Relaxed structures from a DFT study of SiCH3 adsorbed on Ni(111)

They can include metastable forms and reference structures, such as a clean host or a free molecule. Learned potentials proposed many of the starting structures, and made any amorphous part.

A slab (CH3Ni64Si, net moment 38.1 μB), relaxed in rev-vdW-DF2 with the first 32 atoms held:
69
Lattice="9.8909 0 0 -4.9455 8.5658 0 0 0 22.5" pbc="T T F"
Ni 0 0 6
Ni 2.473 0 6
Ni 4.946 0 6
Ni 7.418 0 6
Ni -1.236 2.141 6
Ni 1.236 2.141 6
Ni 3.709 2.141 6
Ni 6.182 2.141 6
Ni -2.473 4.283 6
Ni 0 4.283 6
Ni 2.473 4.283 6
Ni 4.946 4.283 6
Ni -3.709 6.424 6
Ni -1.236 6.424 6
Ni 1.236 6.424 6
Ni 3.709 6.424 6
Ni 0 1.428 8.019
Ni 2.473 1.428 8.019
Ni 4.946 1.428 8.019
Ni 7.418 1.428 8.019
Ni -1.236 3.569 8.019
Ni 1.236 3.569 8.019
Ni 3.709 3.569 8.019
Ni 6.182 3.569 8.019
Ni -2.473 5.71 8.019
Ni 0 5.71 8.019
Ni 2.473 5.71 8.019
Ni 4.946 5.71 8.019
Ni -3.709 7.852 8.019
Ni -1.236 7.852 8.019
Ni 1.236 7.852 8.019
Ni 3.709 7.852 8.019
Ni 1.239 0.712 10.033
Ni 3.718 0.713 10.034
Ni 6.192 0.711 10.031
Ni 8.656 0.71 10.031
Ni 0.004 2.855 10.031
Ni 2.478 2.852 10.034
Ni 4.952 2.857 10.031
Ni 7.423 2.852 10.02
Ni -1.228 4.989 10.032
Ni 1.238 4.992 10.04
Ni 3.717 4.992 10.04
Ni 6.183 4.99 10.031
Ni -2.467 7.131 10.034
Ni 0.005 7.135 10.035
Ni 2.478 7.139 10.04
Ni 4.951 7.135 10.034
Ni 1.253 2.136 12.034
Ni 3.705 2.138 12.034
Ni 0.01 4.282 12.048
Ni 2.479 4.28 12.035
Ni 4.948 4.282 12.047
Ni -3.708 6.429 12.034
Ni -1.225 6.429 12.034
Ni 1.243 6.421 12.036
Ni 3.714 6.42 12.035
Ni -4.933 8.554 12.034
Ni -2.466 8.562 12.032
Ni 0.001 8.553 12.034
Ni 2.479 8.557 12.048
Ni -1.181 2.109 12.052
Ni 6.138 2.108 12.051
Ni -2.466 4.337 12.051
Si 7.422 2.853 13.66
C 7.419 2.855 15.53
H 7.516 1.825 15.903
H 6.478 3.286 15.901
H -1.628 3.454 15.902

A slab (CH3Ni64Si, net moment 38.3 μB), relaxed in rev-vdW-DF2 with the first 32 atoms held:
69
Lattice="9.8909 0 0 -4.9455 8.5658 0 0 0 22.5" pbc="T T F"
Ni 0 0 6
Ni 2.473 0 6
Ni 4.946 0 6
Ni 7.418 0 6
Ni -1.236 2.141 6
Ni 1.236 2.141 6
Ni 3.709 2.141 6
Ni 6.182 2.141 6
Ni -2.473 4.283 6
Ni 0 4.283 6
Ni 2.473 4.283 6
Ni 4.946 4.283 6
Ni -3.709 6.424 6
Ni -1.236 6.424 6
Ni 1.236 6.424 6
Ni 3.709 6.424 6
Ni 0 1.428 8.019
Ni 2.473 1.428 8.019
Ni 4.946 1.428 8.019
Ni 7.418 1.428 8.019
Ni -1.236 3.569 8.019
Ni 1.236 3.569 8.019
Ni 3.709 3.569 8.019
Ni 6.182 3.569 8.019
Ni -2.473 5.71 8.019
Ni 0 5.71 8.019
Ni 2.473 5.71 8.019
Ni 4.946 5.71 8.019
Ni -3.709 7.852 8.019
Ni -1.236 7.852 8.019
Ni 1.236 7.852 8.019
Ni 3.709 7.852 8.019
Ni 1.242 0.708 10.024
Ni 3.713 0.715 10.038
Ni 6.188 0.71 10.034
Ni 8.663 0.715 10.039
Ni 0.007 2.853 10.029
Ni 2.478 2.853 10.03
Ni 4.947 2.851 10.038
Ni 7.429 2.852 10.039
Ni -1.234 4.995 10.025
Ni 1.241 4.992 10.029
Ni 3.718 4.995 10.024
Ni 6.187 4.992 10.033
Ni -2.466 7.136 10.033
Ni 0.008 7.131 10.039
Ni 2.476 7.13 10.039
Ni 4.949 7.136 10.034
Ni 6.189 2.136 12.033
Ni -2.472 4.284 12.031
Ni 4.958 4.282 12.031
Ni -3.703 6.421 12.033
Ni -1.237 6.424 12.031
Ni 3.721 6.423 12.032
Ni -4.938 8.556 12.032
Ni -2.466 8.556 12.031
Ni 0.008 8.563 12.033
Ni 2.479 8.562 12.033
Ni 1.243 2.091 12.058
Ni 3.721 2.135 12.054
Ni 8.656 2.135 12.053
Ni -0.032 4.301 12.059
Ni 2.52 4.303 12.058
Ni 1.243 6.426 12.053
Si 1.248 3.563 13.678
C 1.254 3.562 15.549
H 0.402 2.976 15.923
H 2.189 3.117 15.918
H 1.174 4.594 15.921

A slab (CH3Ni64Si, net moment 38.3 μB), relaxed in rev-vdW-DF2 with the first 32 atoms held:
69
Lattice="9.8909 0 0 -4.9455 8.5658 0 0 0 22.5" pbc="T T F"
Ni 0 0 6
Ni 2.473 0 6
Ni 4.946 0 6
Ni 7.418 0 6
Ni -1.236 2.141 6
Ni 1.236 2.141 6
Ni 3.709 2.141 6
Ni 6.182 2.141 6
Ni -2.473 4.283 6
Ni 0 4.283 6
Ni 2.473 4.283 6
Ni 4.946 4.283 6
Ni -3.709 6.424 6
Ni -1.236 6.424 6
Ni 1.236 6.424 6
Ni 3.709 6.424 6
Ni 0 1.428 8.019
Ni 2.473 1.428 8.019
Ni 4.946 1.428 8.019
Ni 7.418 1.428 8.019
Ni -1.236 3.569 8.019
Ni 1.236 3.569 8.019
Ni 3.709 3.569 8.019
Ni 6.182 3.569 8.019
Ni -2.473 5.71 8.019
Ni 0 5.71 8.019
Ni 2.473 5.71 8.019
Ni 4.946 5.71 8.019
Ni -3.709 7.852 8.019
Ni -1.236 7.852 8.019
Ni 1.236 7.852 8.019
Ni 3.709 7.852 8.019
Ni 1.245 0.715 10.039
Ni 3.715 0.707 10.024
Ni 6.186 0.715 10.038
Ni 8.661 0.71 10.034
Ni 0.01 2.852 10.039
Ni 2.479 2.853 10.029
Ni 4.95 2.852 10.03
Ni 7.42 2.851 10.038
Ni -1.231 4.992 10.033
Ni 1.239 4.995 10.025
Ni 3.714 4.992 10.029
Ni 6.191 4.995 10.024
Ni -2.469 7.136 10.034
Ni 0.007 7.135 10.033
Ni 2.481 7.131 10.039
Ni 4.949 7.13 10.039
Ni -1.229 2.136 12.033
Ni -2.46 4.282 12.031
Ni 0.001 4.284 12.031
Ni -3.696 6.423 12.032
Ni -1.23 6.421 12.033
Ni 1.236 6.423 12.031
Ni -4.939 8.562 12.034
Ni -2.466 8.555 12.032
Ni 0.007 8.555 12.031
Ni 2.481 8.562 12.033
Ni 1.238 2.135 12.053
Ni 3.715 2.091 12.058
Ni 6.194 2.135 12.054
Ni 2.442 4.301 12.06
Ni 4.992 4.302 12.058
Ni 3.716 6.426 12.053
Si 3.722 3.562 13.679
C 3.728 3.558 15.549
H 4.582 2.97 15.917
H 2.795 3.113 15.923
H 3.812 4.589 15.922
